Relaxed structures from a DFT study of In on Zr's site in HfZrO4 (P21)

They can include metastable forms and reference structures, such as a clean host or a free molecule. Learned potentials proposed many of the starting structures, and made any amorphous part.

A periodic cell (Hf16InO64Zr15, net moment 1 μB), relaxed in HSE06:
96
Lattice="-0.0046 0 10.5321 10.0993 0 5.2652 -0.0023 10.1551 5.266" pbc="T T T"
O 2.181 0.624 1.909
In 1.15 2.481 2.533
O 2.902 3.284 3.303
O 5.229 1.278 3.845
O 0.177 6.362 3.845
O 0.144 1.254 3.916
O 0.114 3.851 4.138
O 2.858 0.736 4.56
O 7.906 0.741 4.561
O 2.854 5.816 4.553
Hf 3.864 2.54 5.072
Hf 1.161 0.016 5.433
Hf 6.224 0 5.428
Hf 1.164 5.081 5.438
O 2.192 3.273 5.981
O 7.235 3.276 5.961
O 2.171 8.32 5.955
O 4.854 1.276 6.462
O 9.887 1.252 6.47
O 4.854 6.349 6.478
O 4.857 3.814 6.666
O 2.165 0.72 7.191
O 7.211 0.713 7.186
O 2.162 5.794 7.2
O 7.214 5.784 7.198
Zr 1.179 2.544 7.739
Zr 6.249 2.549 7.696
Zr 1.18 7.632 7.723
Zr 6.23 7.611 7.748
Zr 3.857 0.003 8.052
Zr 8.915 0.014 8.063
Zr 3.854 5.09 8.061
Zr 8.926 5.062 8.068
Zr 3.855 10.149 8.066
O 7.931 3.236 8.597
O 2.876 8.32 8.605
O 7.918 8.347 8.609
O 2.882 3.254 8.657
O 0.18 1.283 9.131
O 5.247 1.268 9.1
O 5.212 6.347 9.121
O 0.162 6.364 9.121
O 5.282 3.817 9.287
O 0.182 8.889 9.317
O 5.231 8.882 9.331
O 0.229 3.812 9.352
O 7.898 0.722 9.832
O 2.86 0.764 9.822
O 2.842 5.82 9.819
O 7.895 5.829 9.822
Hf 4.016 2.503 10.305
Hf 8.907 2.538 10.381
Hf 3.855 7.615 10.364
Hf 8.916 7.62 10.359
Hf 6.226 5.097 10.699
Hf 1.107 5.179 10.692
O 2.261 3.326 11.198
O 7.219 3.289 11.247
O 2.171 8.347 11.237
O 7.228 8.346 11.239
O 4.883 1.262 11.736
O 9.898 6.349 11.74
O 4.857 6.355 11.742
O 9.904 1.288 11.768
O 4.833 3.806 11.905
O 4.859 8.892 11.948
O 9.907 8.883 11.941
O 9.924 3.814 11.987
O 2.16 5.791 12.435
O 7.222 0.728 12.46
O 7.21 5.794 12.463
Zr 6.234 2.548 13.005
Zr 1.163 7.645 13.005
Zr 6.22 7.63 12.998
Zr 8.912 0.021 13.344
Zr 3.852 5.092 13.336
Zr 8.901 5.085 13.328
O 7.941 3.258 13.876
O 2.869 8.343 13.87
O 7.911 8.341 13.875
O 5.223 6.359 14.39
O 5.243 3.82 14.569
O 0.179 8.895 14.583
O 5.224 8.895 14.59
O 7.907 5.816 15.097
Hf 8.936 2.546 15.646
Hf 3.866 7.615 15.63
Hf 8.903 7.642 15.62
Hf 6.218 5.084 15.969
Hf 6.236 10.131 15.978
Hf 1.175 10.153 15.974
O 7.225 8.342 16.514
O 9.885 6.398 17.016
O 9.924 3.852 17.177
O 4.862 8.878 17.218
O 9.906 8.913 17.208

A periodic cell (Hf16InO64Zr15, charge +1), relaxed in DD-RSH-CAM:
96
Lattice="-0.0046 0 10.5321 10.0993 0 5.2652 -0.0023 10.1551 5.266" pbc="T T T"
In 1.104 2.674 2.543
O 2.874 3.315 3.407
O 0.165 1.268 3.835
O 0.166 6.37 3.846
O 5.272 1.257 3.902
O 0.096 3.869 4.138
O 2.811 0.736 4.385
O 7.937 0.717 4.57
O 2.824 5.905 4.558
Hf 3.856 2.526 5.096
Hf 1.17 0.016 5.431
Hf 6.258 0.008 5.481
Hf 1.177 5.09 5.451
O 7.216 3.249 5.994
O 2.203 3.315 5.998
O 2.277 8.587 6.085
O 4.907 6.313 6.445
O 4.86 1.252 6.483
O 10.04 1.292 6.452
O 4.868 3.796 6.713
O 2.248 9.766 6.91
O 2.209 0.774 7.124
O 7.264 0.755 7.186
O 7.25 5.805 7.171
O 2.207 5.897 7.17
Zr 1.186 2.56 7.722
Zr 6.267 7.549 7.738
Zr 6.209 2.539 7.765
Zr 1.147 7.635 7.808
Zr 3.845 5.082 8.071
Zr 8.914 5.09 8.085
Zr 4.02 10.021 8.175
O 2.837 3.308 8.629
O 7.878 3.29 8.632
O 7.903 8.351 8.61
O 2.93 8.206 8.669
O 0.113 1.282 9.04
O 5.186 1.25 9.136
O 5.217 6.327 9.106
O 0.172 6.351 9.107
O 0.163 3.803 9.343
O 0.197 8.887 9.324
O 5.209 3.796 9.351
O 5.244 8.874 9.362
O 7.882 0.741 9.814
O 2.76 0.814 9.8
O 7.871 5.849 9.817
O 2.852 5.77 9.854
Hf 3.837 2.544 10.376
Hf 8.89 2.53 10.367
Hf 3.856 7.553 10.408
Hf 8.902 7.603 10.372
Hf 1.024 0.06 10.504
Hf 6.216 0.001 10.711
Hf 1.164 5.044 10.723
Hf 6.223 5.051 10.703
O 2.194 3.27 11.288
O 7.238 3.276 11.28
O 2.221 8.397 11.28
O 7.237 8.361 11.258
O 9.909 1.279 11.712
O 4.895 6.321 11.742
O 9.942 6.37 11.741
O 4.771 1.23 11.793
O 9.899 8.883 11.901
O 4.875 3.796 11.976
O 9.931 3.82 11.991
O 4.882 8.874 11.992
O 7.252 5.816 12.445
O 7.185 0.75 12.451
O 2.188 5.836 12.453
Zr 6.207 2.55 13.022
Zr 1.182 7.619 12.988
Zr 6.262 7.605 12.991
Zr 3.832 5.049 13.336
Zr 8.908 5.072 13.336
Zr 3.848 10.15 13.329
Zr 8.929 10.154 13.319
O 7.878 3.292 13.916
O 7.939 8.353 13.876
O 2.826 8.398 13.97
O 5.212 6.344 14.373
O 5.204 3.803 14.616
O 0.14 8.879 14.551
O 5.254 8.878 14.597
O 7.894 5.832 15.089
Hf 8.899 2.552 15.644
Hf 3.996 7.566 15.587
Hf 8.913 7.61 15.635
Hf 6.246 5.023 15.972
O 7.271 8.389 16.524
O 9.941 6.381 16.999
O 9.825 3.866 17.186
O 4.912 8.822 17.223
O 9.932 8.906 17.204
Zr 8.854 10.144 18.543

A periodic cell (Hf16InO64Zr15, charge -1), relaxed in DD-RSH-CAM:
96
Lattice="-0.0046 0 10.5321 10.0993 0 5.2652 -0.0023 10.1551 5.266" pbc="T T T"
O 2.212 0.625 1.891
In 1.21 2.489 2.461
O 2.895 3.307 3.391
O 5.218 1.27 3.833
O 0.161 6.362 3.819
O 0.147 1.266 3.87
O 0.098 3.861 4.139
O 2.849 0.75 4.546
O 7.882 0.757 4.539
O 2.835 5.837 4.545
Hf 3.859 2.531 5.088
Hf 1.17 0.01 5.425
Hf 1.172 5.064 5.432
O 2.199 3.292 5.992
O 7.242 3.281 5.985
O 2.188 8.328 5.965
O 9.896 1.226 6.439
O 4.88 6.343 6.447
O 4.875 1.263 6.457
O 4.882 3.809 6.703
O 2.185 0.747 7.172
O 7.234 0.738 7.177
O 2.188 5.814 7.182
O 7.243 5.816 7.175
Zr 1.182 2.538 7.745
Zr 6.229 2.528 7.733
Zr 1.185 7.606 7.73
Zr 6.237 7.601 7.734
Zr 3.856 -0.001 8.059
Zr 8.925 0.008 8.057
Zr 3.854 5.07 8.063
Zr 8.928 5.055 8.057
Zr 3.862 10.138 8.067
O 2.863 3.279 8.61
O 7.881 3.281 8.623
O 2.86 8.337 8.614
O 7.897 8.367 8.617
O 0.156 1.274 9.099
O 5.21 1.263 9.093
O 0.151 6.35 9.089
O 5.205 6.343 9.086
O 0.176 3.81 9.339
O 0.168 8.886 9.34
O 5.214 3.81 9.35
O 5.218 8.876 9.351
O 2.831 0.765 9.801
O 7.881 0.753 9.806
O 2.836 5.835 9.806
O 7.878 5.851 9.804
Hf 3.865 2.531 10.367
Hf 8.916 2.535 10.364
Hf 3.857 7.601 10.364
Hf 8.911 7.605 10.36
Hf 1.175 5.059 10.719
Hf 6.233 5.067 10.701
Hf 6.225 10.145 10.7
O 2.25 3.345 11.23
O 2.201 8.384 11.246
O 7.261 3.304 11.265
O 7.252 8.373 11.253
O 4.878 1.272 11.721
O 9.916 1.277 11.736
O 4.885 6.347 11.704
O 9.922 6.338 11.712
O 4.905 3.811 11.976
O 9.938 3.807 11.993
O 4.883 8.883 11.976
O 9.928 8.866 11.968
O 7.238 0.746 12.438
O 7.247 5.826 12.442
O 2.196 5.852 12.44
Zr 6.237 2.539 13.012
Zr 1.177 7.625 12.991
Zr 6.232 7.606 12.999
Zr 8.906 0.004 13.337
Zr 3.842 5.053 13.331
Zr 8.913 5.071 13.33
O 7.907 3.285 13.898
O 2.846 8.373 13.886
O 7.898 8.364 13.887
O 5.2 6.345 14.352
O 5.234 3.807 14.614
O 0.154 8.889 14.604
O 5.212 8.885 14.609
O 7.884 5.836 15.077
Hf 3.861 7.596 15.621
Hf 8.914 7.609 15.621
Hf 8.931 2.535 15.65
Hf 6.228 5.062 15.966
Hf 1.172 10.138 15.972
Hf 6.223 10.144 15.964
O 7.252 8.372 16.518
O 9.927 6.367 16.986
O 9.889 3.833 17.196
O 4.883 8.878 17.233
O 9.926 8.901 17.226

A periodic cell (Hf16InO64Zr15, net moment 1 μB), relaxed in DD-RSH-CAM:
96
Lattice="-0.0046 0 10.5321 10.0993 0 5.2652 -0.0023 10.1551 5.266" pbc="T T T"
O 2.207 0.657 1.891
In 1.155 2.468 2.542
O 2.88 3.309 3.325
O 5.211 1.269 3.819
O 0.158 6.353 3.822
O 0.126 1.245 3.899
O 0.089 3.846 4.164
O 2.836 0.753 4.544
O 7.888 0.764 4.545
O 2.834 5.838 4.537
Hf 3.858 2.528 5.069
Hf 1.162 0.002 5.434
Hf 1.169 5.065 5.437
O 2.209 3.293 5.995
O 7.259 3.298 5.978
O 2.192 8.341 5.975
O 4.875 1.268 6.438
O 9.904 1.243 6.453
O 4.872 6.341 6.457
O 4.877 3.808 6.683
O 2.189 0.743 7.174
O 7.236 0.738 7.169
O 2.185 5.818 7.183
O 7.237 5.808 7.184
Zr 1.191 2.533 7.748
Zr 6.255 2.539 7.692
Zr 1.185 7.618 7.726
Zr 6.233 7.595 7.754
Zr 8.912 0.001 8.06
Zr 8.922 5.047 8.067
Zr 3.849 5.071 8.059
Zr 3.85 10.138 8.061
O 7.91 3.258 8.613
O 2.852 8.347 8.623
O 7.895 8.373 8.627
O 2.868 3.274 8.663
O 0.167 1.276 9.112
O 5.229 1.262 9.074
O 5.191 6.336 9.098
O 0.147 6.353 9.104
O 5.272 3.806 9.3
O 0.163 8.88 9.338
O 0.211 3.806 9.373
O 5.211 8.873 9.354
O 7.877 0.741 9.814
O 2.847 0.78 9.802
O 2.818 5.84 9.802
O 7.872 5.849 9.806
Hf 4.016 2.485 10.294
Hf 8.9 2.522 10.388
Hf 3.849 7.599 10.365
Hf 8.912 7.607 10.36
Hf 6.225 5.083 10.698
Hf 1.103 5.173 10.686
Hf 6.227 10.141 10.691
O 2.273 3.336 11.204
O 7.236 3.309 11.265
O 2.189 8.366 11.255
O 7.248 8.366 11.258
O 4.907 1.253 11.706
O 4.874 6.348 11.723
O 9.916 6.341 11.722
O 9.925 1.282 11.751
O 4.838 3.792 11.922
O 9.943 3.807 12.013
O 4.876 8.883 11.97
O 9.926 8.874 11.966
O 7.249 0.754 12.444
O 2.176 5.808 12.415
O 7.232 5.818 12.447
Zr 6.233 2.534 13.006
Zr 1.166 7.63 13.011
Zr 6.222 7.616 13.001
Zr 8.911 0.01 13.344
Zr 3.844 5.076 13.335
Zr 8.896 5.068 13.326
Zr 3.85 10.14 13.312
O 7.915 3.281 13.891
O 2.846 8.366 13.886
O 7.887 8.367 13.892
O 5.206 6.351 14.368
O 5.228 3.814 14.587
O 0.163 8.888 14.606
O 5.206 8.888 14.611
O 7.89 5.838 15.079
Hf 8.937 2.534 15.649
Hf 3.862 7.602 15.633
Hf 8.894 7.632 15.621
Hf 6.225 5.072 15.968
Hf 1.185 10.143 15.976
Hf 6.243 10.113 15.977
O 7.245 8.361 16.534
O 9.9 6.397 16.992
O 9.945 3.847 17.204
O 4.88 8.869 17.243
O 9.924 8.906 17.234
